Relaxed structures from a DFT study of a free-standing (011) film of 4 cation layers cut from polar orthorhombic (Pmn21) HfO2; indexed on a 3.4 × 5.1 × 3.8 Å cell, bare, faces named by its polarization as cut

They can include metastable forms, forms that only their symmetry keeps from distorting, and reference structures, such as a clean host or a free molecule. Many lattices were held, and may come from another functional. Learned potentials proposed many of the starting structures, and made any amorphous part.

A film (16 Hf and 32 O atoms), relaxed in r2SCAN+rVV10:
48
Lattice="6.8114 0 0 3.4057 6.3776 0 0 0 25.9" pbc="T T F"
O 8.868 4.891 6.98
O 5.11 4.121 7.413
O 3.663 0.881 7.497
Hf 7.112 5.099 7.877
O 6.768 0.682 7.994
O 7.279 3.045 8.092
Hf 5.308 2.214 8.159
Hf 1.844 1.545 8.425
Hf 3.446 5.037 8.372
O 3.304 2.944 8.953
O 5.459 5.985 9.129
O 8.348 5.351 9.44
O 5.49 2.398 10.128
O 1.531 1.782 10.49
O 3.688 4.851 10.677
Hf 3.535 2.73 11.057
O 3.722 0.725 11.305
Hf 5.21 6.16 11.272
Hf 8.505 5.57 11.442
O 6.592 4.657 11.451
Hf 6.798 2.676 11.719
O 6.601 0.543 12.065
O 1.963 3.584 12.23
O 4.874 2.941 12.588
O 1.94 0.049 13.311
O 8.256 5.784 13.67
O 7.024 2.447 13.834
Hf 6.826 0.314 14.181
O 3.627 4.711 14.449
Hf 8.525 3.798 14.458
O 3.091 2.265 14.595
Hf 5.01 3.208 14.628
Hf 3.278 0.26 14.843
O 6.531 4.517 15.223
O 5.282 1.208 15.41
O 1.323 0.592 15.772
O 8.683 4.017 16.46
O 4.76 3.383 16.771
O 3.51 0.046 16.947
Hf 4.969 1.445 17.475
Hf 6.774 4.33 17.528
Hf 1.506 0.776 17.741
O 9.752 6.322 17.807
O 6.857 2.308 17.906
Hf 3.108 4.268 18.023
O 3.151 2.109 18.402
O 5.109 5.247 18.487
O 8.164 4.476 18.92
